Relaxed structures from a DFT study of self-trapped holes (a peroxide at charge +2) in amorphous Ga-Zn oxide (Ga:Zn = 2:1)

They can include metastable forms and reference structures, such as a clean host or a free molecule. Learned potentials proposed many of the starting structures, and made any amorphous part.

A periodic cell (Ga48O96Zn24, charge +2), relaxed in r2SCAN:
168
Lattice="12.9388 0 0 0 12.9388 0 0 0 12.9388" pbc="T T T"
O 10.164 12.362 0.02
Zn 0.446 2.986 0.091
O 7.451 1.155 0.188
Ga 5.415 4.506 0.224
O 3.783 5.398 0.182
O 1.324 8.8 0.172
O 4.32 8.31 0.293
O 8.884 4.643 0.372
Zn 3.736 12.725 0.49
Ga 9.076 0.671 0.853
O 6.956 9.353 0.881
Ga 5.175 9.825 0.87
O 6.13 5.962 1.109
O 11.907 10.19 1.069
Ga 10.008 5.851 1.19
O 5.293 3.039 1.3
Ga 0.995 7.348 1.25
Ga 4.388 6.84 1.391
O 1.832 12.443 1.401
Ga 6.222 1.487 1.505
O 10.245 1.951 1.53
Ga 10.558 11.458 1.597
O 4.956 0.232 1.847
O 0.426 2.503 1.942
O 2.563 7.098 2.185
Zn 8.182 8.931 2.24
Ga 11.847 1.476 2.292
O 9.004 7.064 2.327
O 8.947 12.379 2.291
O 11.989 12.549 2.301
O 10.866 4.822 2.379
O 12.456 7.469 2.353
Ga 11.657 9.075 2.515
O 4.762 9.94 2.638
O 9.89 9.866 2.565
O 2.913 4.167 2.855
Zn 6.556 5.532 2.928
Ga 0.773 11.984 2.856
O 7.175 1.46 3.173
Zn 4.498 3.266 3.173
Ga 1.189 3.564 3.228
O 1.103 10.126 3.233
Zn 3.003 10.171 3.203
O 4.911 6.698 3.25
O 8.427 6.24 3.435
Ga 2.581 5.867 3.561
O 0.807 5.285 3.708
Ga 7.795 12.696 3.678
Zn 4.671 12.901 3.753
Ga 9.857 4.831 3.853
O 6.061 4.096 4.024
O 7.479 9.115 4.036
O 11.741 1.814 4.118
Zn 12.461 6.572 4.229
Ga 5.858 10.03 4.161
O 3.306 11.712 4.318
O 6.332 11.796 4.263
Zn 9.908 1.766 4.41
O 11.637 9.354 4.355
O 4.765 1.772 4.583
O 9.024 3.407 4.581
Zn 9.794 9.954 4.557
O 0.82 12.696 4.562
Ga 6.591 2.496 4.67
O 1.374 2.772 4.877
Ga 0.459 9.401 4.884
O 8.92 0.3 5.037
O 10.845 5.864 5.018
Ga 4.758 7.199 5.003
Ga 0.234 1.331 5.232
Zn 7.732 7.622 5.183
O 3.167 6.286 5.288
O 4.734 9.037 5.27
O 0.757 7.652 5.372
Ga 2.271 11.855 5.83
O 6.238 6.739 5.981
O 9.097 10.689 6.111
O 1.022 10.502 6.201
Zn 3.78 1.747 6.251
O 7.153 2.318 6.401
O 9.262 7.989 6.386
Ga 9.91 6.26 6.504
Zn 8.835 3.339 6.579
Ga 1.171 3.58 6.583
O 8.385 5.212 6.628
Ga 1.913 6.698 6.63
O 2.183 0.601 6.687
Ga 9.072 12.447 6.669
O 12.746 2.267 6.841
O 0.598 5.3 7.036
O 2.926 3.301 7.069
O 3.616 11.16 7.087
Zn 4.186 9.349 7.16
Ga 6.777 5.723 7.432
Ga 9.224 9.483 7.505
O 10.648 12.764 7.49
O 2.489 8.222 7.611
O 4.915 0.972 7.743
Zn 0.992 9.382 7.761
O 7.601 12.645 7.788
Ga 6.711 1.357 7.902
O 9.853 2.487 7.885
Ga 11.45 1.493 8.027
O 10.678 5.707 8.065
O 5.68 4.49 8.219
O 2.983 5.819 8.187
Ga 1.554 0.766 8.44
Ga 3.821 4.218 8.377
O 12.779 7.787 8.388
Ga 4.188 12.331 8.353
O 12.817 0.154 8.506
Ga 12.479 6.004 8.451
O 4.925 8.139 8.5
O 7.748 9.782 8.538
O 10.692 10.006 8.47
Ga 11.677 11.652 8.744
O 7.641 6.706 8.778
Ga 3.38 7.371 9.116
Zn 6.656 8.304 9.246
O 0.168 10.373 9.187
Ga 7.266 11.433 9.184
Ga 9.333 6.187 9.322
O 2.703 12.621 9.42
O 1.532 2.301 9.458
Ga 11.787 8.871 9.494
O 5.414 11.489 9.473
O 7.223 2.057 9.565
O 11.543 2.166 9.829
Zn 9.56 2.929 9.761
O 10.292 7.621 9.923
O 4.074 3.322 10.042
Zn 6.052 3.547 9.968
O 12.719 5.308 10.137
Zn 1.775 11.049 10.136
Zn 0.06 3.359 10.249
O 9.064 4.728 10.392
O 10.981 12.179 10.395
O 3.183 9.699 10.451
O 7.931 12.061 10.734
O 2.812 6.872 10.809
Ga 2.754 2.309 10.86
O 6.233 9.206 10.95
Ga 4.823 10.422 10.885
Zn 7.79 0.99 11.137
Ga 11.244 0.859 11.214
O 11.864 8.982 11.354
Zn 9.579 11.288 11.39
O 9.619 1.809 11.564
O 6.419 4.442 11.627
O 1.764 3.69 11.731
Ga 10.18 8.062 11.712
Ga 8.012 5.314 11.85
O 0.824 11.393 11.808
Ga 2.409 5.44 11.922
Ga 12.245 5.639 11.923
O 8.301 7.139 11.88
Zn 2.854 8.496 11.954
O 2.707 0.936 12.126
O 9.2 9.555 12.123
Ga 7.502 8.795 12.172
O 11.834 3.908 12.311
O 12.666 1.173 12.403
Ga 0.007 9.921 12.506
O 4.643 11.125 12.609
Ga 1.129 0.022 12.69
O 10.954 6.71 12.766
Zn 10.138 3.208 12.932
O 0.866 6.028 12.856

A periodic cell (Ga48O96Zn24, charge +2), relaxed in HSE06:
168
Lattice="12.9388 0 0 0 12.9388 0 0 0 12.9388" pbc="T T T"
O 10.143 12.345 0.043
Zn 0.44 2.982 0.091
O 7.467 1.154 0.202
Ga 5.42 4.511 0.218
O 3.785 5.392 0.17
O 1.317 8.781 0.161
O 8.89 4.639 0.345
O 4.322 8.309 0.308
Zn 3.745 12.726 0.486
Ga 9.075 0.653 0.882
O 6.97 9.34 0.882
Ga 5.193 9.815 0.872
O 6.115 5.957 1.117
O 11.908 10.184 1.07
Ga 10 5.845 1.172
Ga 0.994 7.335 1.243
O 5.307 3.042 1.288
Ga 4.384 6.83 1.389
O 1.831 12.451 1.401
Ga 6.233 1.495 1.507
O 10.252 1.935 1.526
Ga 10.564 11.451 1.607
O 4.955 0.258 1.844
O 0.416 2.507 1.947
O 2.559 7.074 2.173
Ga 11.85 1.468 2.295
O 8.982 7.037 2.307
O 12.465 7.475 2.349
Zn 8.19 8.924 2.258
O 8.954 12.378 2.323
O 11.996 12.543 2.297
O 10.853 4.83 2.369
Ga 11.667 9.074 2.512
O 9.903 9.866 2.577
O 4.77 9.952 2.632
O 2.906 4.158 2.865
Zn 6.553 5.535 2.937
Ga 0.778 11.989 2.857
O 7.167 1.46 3.187
Zn 4.497 3.259 3.154
Ga 1.185 3.564 3.228
O 1.114 10.135 3.23
Zn 3.013 10.191 3.199
O 4.896 6.692 3.252
O 8.437 6.236 3.398
Ga 2.582 5.859 3.557
O 0.809 5.283 3.704
Ga 7.793 12.703 3.696
Zn 4.677 12.904 3.748
Ga 9.856 4.852 3.846
O 6.057 4.084 4.015
O 7.459 9.113 4.038
O 11.735 1.782 4.117
Zn 12.468 6.573 4.23
Ga 5.852 10.033 4.158
O 11.663 9.359 4.346
O 3.31 11.718 4.324
O 6.334 11.795 4.261
Zn 9.9 1.776 4.407
O 4.753 1.771 4.587
O 9.055 3.428 4.594
Zn 9.846 9.982 4.569
O 0.824 12.7 4.559
Ga 6.562 2.491 4.681
O 1.354 2.779 4.877
Ga 0.48 9.401 4.873
O 8.919 0.306 5.048
O 10.832 5.893 5.01
Ga 4.753 7.193 4.999
Ga 0.231 1.33 5.227
Zn 7.702 7.681 5.246
O 3.159 6.293 5.282
O 4.743 9.028 5.268
O 0.76 7.657 5.375
Ga 2.277 11.853 5.833
O 6.224 6.739 5.991
O 9.118 10.695 6.117
O 1.037 10.494 6.191
Zn 3.772 1.743 6.261
O 7.143 2.315 6.402
O 9.253 7.997 6.412
Ga 9.902 6.268 6.498
Zn 8.82 3.347 6.582
Ga 1.163 3.577 6.583
O 8.382 5.223 6.647
Ga 1.914 6.694 6.629
O 2.18 0.592 6.691
Ga 9.07 12.452 6.676
O 12.745 2.261 6.835
O 0.602 5.298 7.045
O 2.917 3.303 7.069
O 3.619 11.158 7.089
Zn 4.173 9.341 7.154
Ga 6.772 5.726 7.44
Ga 9.228 9.497 7.517
O 10.631 12.768 7.516
O 2.479 8.21 7.619
O 4.913 0.956 7.739
Zn 0.976 9.373 7.75
O 7.596 12.646 7.785
Ga 6.701 1.352 7.903
O 9.864 2.503 7.881
Ga 11.448 1.494 8.019
O 10.674 5.73 8.057
O 5.675 4.495 8.22
O 2.989 5.814 8.178
Ga 1.548 0.754 8.44
Ga 3.82 4.214 8.37
Ga 12.471 6.009 8.448
O 12.769 7.789 8.394
Ga 4.184 12.324 8.357
O 12.811 0.15 8.486
O 4.91 8.146 8.512
O 7.744 9.795 8.53
O 10.693 10.012 8.481
O 7.632 6.715 8.78
Ga 11.675 11.657 8.76
Ga 3.378 7.357 9.111
Zn 6.646 8.318 9.245
O 0.167 10.373 9.183
Ga 7.26 11.441 9.182
Ga 9.326 6.203 9.311
O 2.696 12.611 9.412
O 1.536 2.284 9.458
Ga 11.787 8.877 9.498
O 5.413 11.492 9.481
O 7.189 2.042 9.568
O 11.561 2.166 9.817
Zn 9.595 2.948 9.757
O 10.29 7.626 9.92
O 4.063 3.318 10.031
Zn 6.04 3.544 9.97
O 12.707 5.307 10.129
Zn 1.775 11.042 10.147
Zn 0.076 3.363 10.237
O 9.059 4.74 10.369
O 10.996 12.182 10.413
O 3.194 9.716 10.479
O 7.938 12.066 10.721
O 2.815 6.863 10.805
Ga 2.752 2.306 10.857
Ga 4.834 10.428 10.897
O 6.241 9.211 10.96
Zn 7.799 0.993 11.138
Ga 11.256 0.872 11.199
O 11.864 8.98 11.353
Zn 9.574 11.295 11.4
O 9.631 1.812 11.54
O 6.419 4.453 11.623
O 1.763 3.688 11.723
Ga 10.182 8.058 11.705
Ga 8.017 5.313 11.831
O 0.827 11.383 11.824
Ga 2.408 5.437 11.92
Ga 12.243 5.629 11.918
O 8.302 7.134 11.876
Zn 2.864 8.489 11.955
O 2.708 0.931 12.117
O 9.203 9.545 12.111
Ga 7.51 8.789 12.174
O 11.834 3.904 12.309
O 12.674 1.166 12.392
Ga 0.007 9.911 12.509
O 4.666 11.123 12.622
Ga 1.133 0.017 12.688
O 0.863 6.021 12.845
O 10.952 6.701 12.751
Zn 10.138 3.193 12.931

A periodic cell (Ga48O96Zn24, charge +1, net moment 1 μB), relaxed in r2SCAN:
168
Lattice="12.9388 0 0 0 12.9388 0 0 0 12.9388" pbc="T T T"
Zn 0.501 2.965 0.097
Zn 10.215 3.361 0.067
O 7.459 1.195 0.151
O 3.818 5.379 0.185
O 1.308 8.797 0.159
Ga 5.447 4.496 0.254
O 4.313 8.293 0.304
O 8.94 4.772 0.433
Zn 3.751 12.693 0.505
Ga 9.159 0.795 0.724
O 6.968 9.354 0.881
Ga 5.189 9.803 0.868
O 11.759 10.075 1.065
O 6.126 5.95 1.169
Ga 10.075 6.042 1.231
Ga 0.995 7.353 1.249
O 5.311 3.033 1.337
Ga 4.373 6.827 1.409
O 1.876 12.428 1.39
Ga 6.256 1.478 1.488
O 10.335 2.024 1.497
Ga 10.576 11.506 1.605
O 4.976 0.239 1.849
O 9.71 7.729 1.832
O 0.471 2.499 1.949
O 2.566 7.065 2.179
Zn 8.248 8.941 2.238
O 9.023 12.595 2.222
O 12.061 12.556 2.229
Ga 11.89 1.474 2.287
O 12.493 7.43 2.343
Ga 11.212 8.786 2.352
O 10.754 4.894 2.451
O 4.782 9.957 2.633
O 9.784 10.178 2.698
Ga 0.801 11.942 2.826
O 2.951 4.155 2.887
Zn 6.562 5.599 2.997
O 7.174 1.462 3.161
Zn 4.503 3.194 3.194
Ga 1.226 3.542 3.246
O 1.183 10.123 3.208
O 4.877 6.672 3.284
Zn 3.062 10.175 3.288
Ga 2.582 5.865 3.579
Ga 7.858 12.695 3.611
O 0.821 5.242 3.75
O 8.215 6.075 3.758
Zn 4.752 12.901 3.758
Ga 9.637 4.864 3.871
O 6.031 4.087 4.031
O 7.426 8.989 3.994
O 11.766 1.771 4.122
Zn 12.362 6.481 4.147
Ga 5.906 9.991 4.137
O 11.558 9.137 4.229
O 6.402 11.769 4.198
Zn 9.947 1.759 4.43
O 3.36 11.763 4.355
O 0.822 12.665 4.535
O 4.819 1.796 4.577
O 8.889 3.31 4.597
Zn 9.918 10.051 4.614
Ga 6.816 2.557 4.651
Ga 0.384 9.298 4.722
O 1.409 2.728 4.886
O 8.925 0.285 5.03
Ga 4.756 7.208 5.037
O 10.799 5.735 5.055
Zn 7.782 7.471 5.104
Ga 0.264 1.294 5.25
O 4.685 9.059 5.236
O 3.166 6.279 5.306
O 0.713 7.584 5.315
Ga 2.213 11.81 5.805
O 6.207 6.77 6.05
O 0.966 10.414 6.065
O 9.076 10.663 6.134
Zn 3.767 1.727 6.217
O 7.135 2.305 6.435
O 9.221 7.923 6.445
Ga 9.897 6.209 6.532
Ga 1.17 3.562 6.58
Ga 1.862 6.691 6.589
O 2.145 0.575 6.663
Zn 8.82 3.305 6.665
O 8.371 5.158 6.745
Ga 9.041 12.427 6.668
O 12.739 2.256 6.838
O 0.588 5.274 7.018
O 2.923 3.264 7.078
Zn 4.143 9.317 7.139
O 3.508 11.109 7.112
Ga 6.754 5.732 7.469
Ga 9.192 9.434 7.514
O 10.627 12.759 7.471
O 2.448 8.192 7.594
O 4.875 0.909 7.698
Zn 0.932 9.36 7.66
O 7.573 12.628 7.786
Ga 6.658 1.327 7.908
O 9.878 2.487 7.945
Ga 11.452 1.467 8.041
O 10.671 5.669 8.101
O 5.663 4.484 8.244
O 2.958 5.786 8.189
Ga 4.146 12.283 8.346
Ga 1.548 0.745 8.433
Ga 3.811 4.197 8.385
Ga 12.475 5.979 8.433
O 12.753 7.767 8.357
O 10.675 9.998 8.445
O 12.812 0.126 8.46
O 4.885 8.153 8.513
O 7.724 9.77 8.551
Ga 11.657 11.636 8.722
O 7.597 6.686 8.844
Ga 3.349 7.343 9.096
O 0.16 10.358 9.126
Ga 7.254 11.423 9.195
Ga 9.313 6.194 9.337
Zn 6.623 8.298 9.264
O 2.675 12.593 9.425
O 1.536 2.268 9.466
Ga 11.771 8.861 9.469
O 5.395 11.479 9.469
O 7.147 2.03 9.565
Zn 9.67 2.966 9.826
O 11.553 2.112 9.863
O 10.263 7.647 9.894
O 4.082 3.296 10.043
Zn 6.058 3.568 9.991
O 12.796 5.27 10.094
Zn 1.725 11.011 10.138
Zn 0.066 3.316 10.27
O 9.086 4.727 10.42
O 10.975 12.186 10.365
O 3.162 9.707 10.471
O 7.937 12.081 10.725
O 2.839 6.86 10.812
Ga 2.771 2.276 10.859
Ga 4.805 10.416 10.889
O 6.22 9.213 10.963
Zn 7.785 1.016 11.11
Ga 11.243 0.817 11.286
O 11.862 8.989 11.321
Zn 9.59 11.292 11.378
O 9.639 1.828 11.653
O 1.817 3.665 11.743
O 6.465 4.423 11.669
Ga 10.191 8.056 11.71
O 8.291 7.154 11.834
O 0.775 11.363 11.824
Ga 8.05 5.331 11.885
Ga 2.449 5.422 11.92
Ga 12.322 5.623 11.868
Zn 2.84 8.489 11.958
O 2.734 0.9 12.118
O 9.2 9.565 12.059
Ga 7.515 8.808 12.172
O 11.915 3.88 12.256
O 12.715 1.163 12.402
O 11.01 6.642 12.619
Ga 12.883 9.898 12.555
O 4.649 11.114 12.617
Ga 1.152 12.927 12.682
O 0.916 6.015 12.845
O 10.241 12.408 12.913

A periodic cell (Ga48O96Zn24, charge +1, net moment 1 μB), relaxed in HSE06:
168
Lattice="12.9388 0 0 0 12.9388 0 0 0 12.9388" pbc="T T T"
Zn 10.21 3.335 0.029
O 10.18 12.369 0.031
Zn 0.493 2.977 0.087
O 7.484 1.189 0.198
O 3.839 5.386 0.179
O 1.307 8.791 0.155
Ga 5.466 4.502 0.252
O 4.328 8.286 0.307
O 8.966 4.779 0.407
Zn 3.755 12.704 0.488
Ga 9.153 0.761 0.8
O 6.979 9.356 0.866
Ga 5.2 9.798 0.861
O 11.727 10.032 1.062
O 6.151 5.943 1.172
Ga 10.098 6.039 1.2
Ga 1.006 7.355 1.249
O 5.323 3.028 1.307
Ga 4.399 6.822 1.409
O 1.875 12.45 1.379
Ga 6.255 1.48 1.515
O 10.352 2.011 1.472
Ga 10.588 11.485 1.627
O 4.976 0.239 1.837
O 0.463 2.51 1.941
O 9.681 7.647 1.972
O 2.574 7.061 2.174
Zn 8.244 8.955 2.235
O 12.081 12.54 2.203
Ga 11.904 1.458 2.266
O 12.506 7.44 2.34
O 9.062 12.622 2.332
O 10.829 4.895 2.387
Ga 11.202 8.762 2.374
O 4.775 9.939 2.618
O 9.785 10.162 2.709
Ga 0.823 11.955 2.826
O 2.921 4.158 2.861
Zn 6.546 5.524 3.001
O 7.13 1.452 3.216
Zn 4.491 3.229 3.158
Ga 1.211 3.552 3.239
O 1.159 10.13 3.189
O 4.886 6.666 3.276
Zn 3.044 10.149 3.258
Ga 2.586 5.859 3.568
Ga 7.821 12.696 3.658
Zn 4.704 12.86 3.739
O 0.829 5.25 3.764
O 8.282 6.047 3.833
Ga 9.86 4.814 3.876
O 7.392 8.973 3.977
O 11.758 1.726 4.093
O 6.024 4.054 4.06
Ga 5.875 9.979 4.128
Zn 12.441 6.556 4.173
O 11.572 9.137 4.238
O 6.377 11.744 4.204
O 3.326 11.708 4.347
Zn 9.92 1.686 4.369
O 0.829 12.679 4.527
O 4.72 1.733 4.592
O 9.108 3.35 4.608
Zn 9.963 10.083 4.63
Ga 6.521 2.448 4.711
Ga 0.396 9.332 4.719
O 1.377 2.744 4.879
Ga 4.76 7.188 5.021
O 8.897 0.27 5.067
O 10.864 5.821 5.055
Ga 0.247 1.302 5.23
Zn 7.751 7.59 5.212
O 4.701 9.03 5.247
O 3.17 6.275 5.294
O 0.764 7.632 5.327
Ga 2.211 11.809 5.804
O 6.209 6.752 6.04
O 0.946 10.439 6.071
O 9.1 10.665 6.15
Zn 3.72 1.699 6.253
O 7.116 2.281 6.424
Ga 9.904 6.219 6.515
O 9.231 7.936 6.476
Zn 8.812 3.293 6.575
Ga 1.153 3.568 6.571
Ga 1.89 6.692 6.595
O 2.118 0.559 6.681
O 8.376 5.172 6.673
Ga 9.035 12.427 6.697
O 12.722 2.26 6.819
O 0.601 5.287 7.027
O 2.899 3.269 7.082
Zn 4.135 9.318 7.136
O 3.515 11.116 7.108
Ga 6.769 5.705 7.447
Ga 9.207 9.452 7.54
O 10.613 12.764 7.498
O 2.443 8.192 7.612
Zn 0.924 9.362 7.65
O 4.872 0.904 7.724
O 7.565 12.626 7.804
Ga 6.654 1.326 7.924
O 9.845 2.491 7.912
Ga 11.43 1.489 8.018
O 10.667 5.683 8.084
O 5.67 4.474 8.228
O 2.987 5.795 8.172
O 12.733 7.783 8.342
Ga 1.53 0.736 8.447
Ga 3.815 4.197 8.368
Ga 12.468 5.998 8.422
Ga 4.137 12.278 8.355
O 12.787 0.153 8.474
O 4.881 8.161 8.517
O 10.672 10.021 8.476
O 7.724 9.777 8.55
Ga 11.653 11.658 8.75
O 7.607 6.678 8.809
Ga 3.357 7.341 9.098
O 0.16 10.372 9.121
Zn 6.624 8.292 9.248
Ga 7.24 11.421 9.205
Ga 9.317 6.203 9.326
O 2.66 12.58 9.421
O 1.532 2.263 9.473
Ga 11.784 8.881 9.466
O 5.386 11.471 9.474
O 7.138 2.024 9.581
O 11.55 2.158 9.825
Zn 9.635 2.972 9.786
O 10.267 7.653 9.876
O 4.072 3.301 10.028
Zn 6.046 3.565 9.993
O 12.784 5.298 10.086
Zn 0.074 3.345 10.249
Zn 1.722 11.003 10.16
O 9.083 4.742 10.403
O 10.979 12.207 10.396
O 3.165 9.709 10.488
O 7.925 12.079 10.728
O 2.845 6.851 10.807
Ga 2.766 2.288 10.856
Ga 4.81 10.407 10.893
O 6.226 9.205 10.957
Zn 7.794 1.011 11.139
Ga 11.256 0.874 11.23
O 11.871 8.99 11.312
Zn 9.577 11.316 11.402
O 9.644 1.837 11.607
O 1.823 3.679 11.739
O 6.472 4.438 11.662
Ga 10.198 8.067 11.679
O 8.301 7.156 11.826
O 0.767 11.356 11.846
Ga 8.057 5.337 11.872
Ga 2.461 5.426 11.931
Ga 12.329 5.637 11.866
Zn 2.85 8.479 11.963
O 9.204 9.558 12.045
O 2.725 0.904 12.101
O 11.917 3.899 12.243
Ga 7.523 8.807 12.159
O 12.711 1.17 12.376
O 11.023 6.676 12.618
Ga 12.877 9.888 12.568
O 4.66 11.106 12.615
Ga 1.145 12.933 12.674
O 0.922 6.023 12.84

A periodic cell (Ga48O96Zn24, charge +1, net moment 1 μB), relaxed in HSE06:
168
Lattice="12.9388 0 0 0 12.9388 0 0 0 12.9388" pbc="T T T"
Zn 0.508 2.993 0.066
O 10.072 12.32 0.127
O 7.505 1.173 0.247
O 3.845 5.386 0.183
O 1.309 8.792 0.157
Ga 5.469 4.499 0.267
O 4.339 8.278 0.294
O 8.981 4.784 0.405
Zn 3.754 12.699 0.471
Ga 9.168 0.785 0.875
O 6.977 9.368 0.854
Ga 5.194 9.796 0.854
O 11.736 10.037 1.075
O 6.153 5.939 1.193
Ga 10.107 6.048 1.204
O 5.322 3.02 1.315
Ga 1.009 7.356 1.255
O 10.399 2.052 1.427
Ga 4.403 6.822 1.408
O 1.894 12.461 1.377
Ga 6.242 1.468 1.532
Ga 10.642 11.502 1.672
O 4.97 0.22 1.831
O 0.502 2.53 1.918
O 9.689 7.673 1.959
Ga 11.947 1.479 2.222
O 2.584 7.08 2.17
Zn 8.247 8.969 2.216
O 12.141 12.56 2.167
O 12.51 7.451 2.346
O 10.856 4.922 2.391
Ga 11.204 8.768 2.371
O 4.766 9.905 2.615
O 9.216 12.848 2.563
O 9.749 10.226 2.706
Ga 0.871 11.972 2.845
O 2.941 4.164 2.859
Zn 6.538 5.502 3.021
O 7.089 1.434 3.242
Zn 4.488 3.209 3.17
Ga 1.227 3.576 3.227
O 1.155 10.133 3.195
O 4.854 6.633 3.291
Zn 3.041 10.11 3.269
Ga 2.627 5.87 3.561
O 0.857 5.275 3.739
Ga 7.792 12.693 3.737
Zn 4.673 12.848 3.73
O 8.289 6.017 3.837
Ga 9.878 4.771 3.87
O 11.701 1.734 4.036
O 7.402 8.954 3.967
Zn 9.81 1.566 4.058
O 6.009 4.04 4.08
Ga 5.875 9.941 4.117
Zn 12.44 6.538 4.165
O 11.555 9.17 4.221
O 6.349 11.713 4.185
O 3.27 11.715 4.314
O 9.121 3.28 4.53
O 0.802 12.703 4.545
O 4.703 1.711 4.602
Zn 9.944 10.101 4.626
Ga 6.499 2.437 4.74
Ga 0.38 9.338 4.72
O 1.337 2.751 4.862
Ga 4.764 7.169 5.042
O 10.872 5.789 5.054
O 8.795 0.344 5.161
Ga 0.162 1.335 5.179
Zn 7.77 7.569 5.202
O 4.699 9.014 5.243
O 3.163 6.28 5.307
O 0.738 7.638 5.333
Ga 2.196 11.823 5.808
O 6.227 6.734 6.035
O 0.937 10.444 6.072
O 9.101 10.678 6.158
Zn 3.731 1.688 6.28
O 7.08 2.326 6.457
Zn 8.853 3.228 6.48
Ga 9.906 6.199 6.509
O 9.245 7.928 6.472
Ga 1.152 3.557 6.564
O 8.394 5.127 6.631
Ga 1.875 6.696 6.594
O 2.151 0.546 6.715
Ga 9.043 12.441 6.731
O 12.713 2.247 6.805
O 0.597 5.281 7.022
O 2.901 3.274 7.069
Zn 4.13 9.32 7.136
O 3.529 11.12 7.087
Ga 6.798 5.662 7.425
Ga 9.21 9.449 7.537
O 10.634 12.745 7.516
O 2.435 8.193 7.612
Zn 0.915 9.364 7.649
O 4.89 0.908 7.752
O 7.577 12.633 7.845
Ga 6.673 1.336 7.949
O 9.822 2.453 7.883
Ga 11.427 1.489 8.006
O 10.667 5.671 8.082
O 5.673 4.477 8.235
O 2.98 5.793 8.176
O 12.721 7.79 8.329
Ga 3.817 4.198 8.362
Ga 12.466 6.003 8.413
Ga 4.136 12.277 8.351
O 12.782 0.167 8.535
Ga 1.53 0.73 8.46
O 4.878 8.161 8.51
O 7.724 9.77 8.546
O 10.659 10.023 8.501
O 7.626 6.664 8.776
Ga 11.651 11.659 8.783
Ga 3.356 7.34 9.095
O 0.156 10.372 9.13
Zn 6.628 8.272 9.225
Ga 7.237 11.408 9.22
Ga 9.325 6.191 9.328
O 2.664 12.572 9.428
O 1.534 2.271 9.468
Ga 11.781 8.878 9.471
O 5.381 11.457 9.469
O 7.18 2.04 9.606
Zn 9.561 2.95 9.74
O 11.539 2.202 9.796
O 10.28 7.635 9.884
O 4.082 3.292 10.017
Zn 6.051 3.568 9.999
O 12.804 5.324 10.079
Zn 0.078 3.37 10.229
Zn 1.721 11.002 10.167
O 9.073 4.73 10.401
O 10.976 12.219 10.438
O 3.158 9.699 10.483
Ga 2.771 2.291 10.848
O 2.852 6.852 10.807
O 7.909 12.066 10.752
O 6.224 9.19 10.94
Ga 4.807 10.391 10.882
Ga 11.275 0.924 11.181
Zn 7.811 0.995 11.171
O 11.872 8.992 11.318
Zn 9.568 11.326 11.438
O 9.647 1.836 11.588
O 1.838 3.688 11.729
O 6.473 4.432 11.676
Ga 10.198 8.064 11.681
O 8.297 7.152 11.822
Ga 8.057 5.335 11.875
Ga 2.47 5.432 11.931
Ga 12.34 5.652 11.857
O 0.767 11.359 11.855
Zn 2.849 8.476 11.964
O 9.199 9.551 12.034
O 2.719 0.91 12.096
Ga 7.518 8.806 12.147
O 11.934 3.907 12.21
O 12.703 1.178 12.373
O 11.031 6.68 12.62
Ga 12.88 9.889 12.573
O 4.656 11.097 12.604
Ga 1.14 0.001 12.679
O 0.93 6.025 12.844
Zn 10.214 3.347 12.902
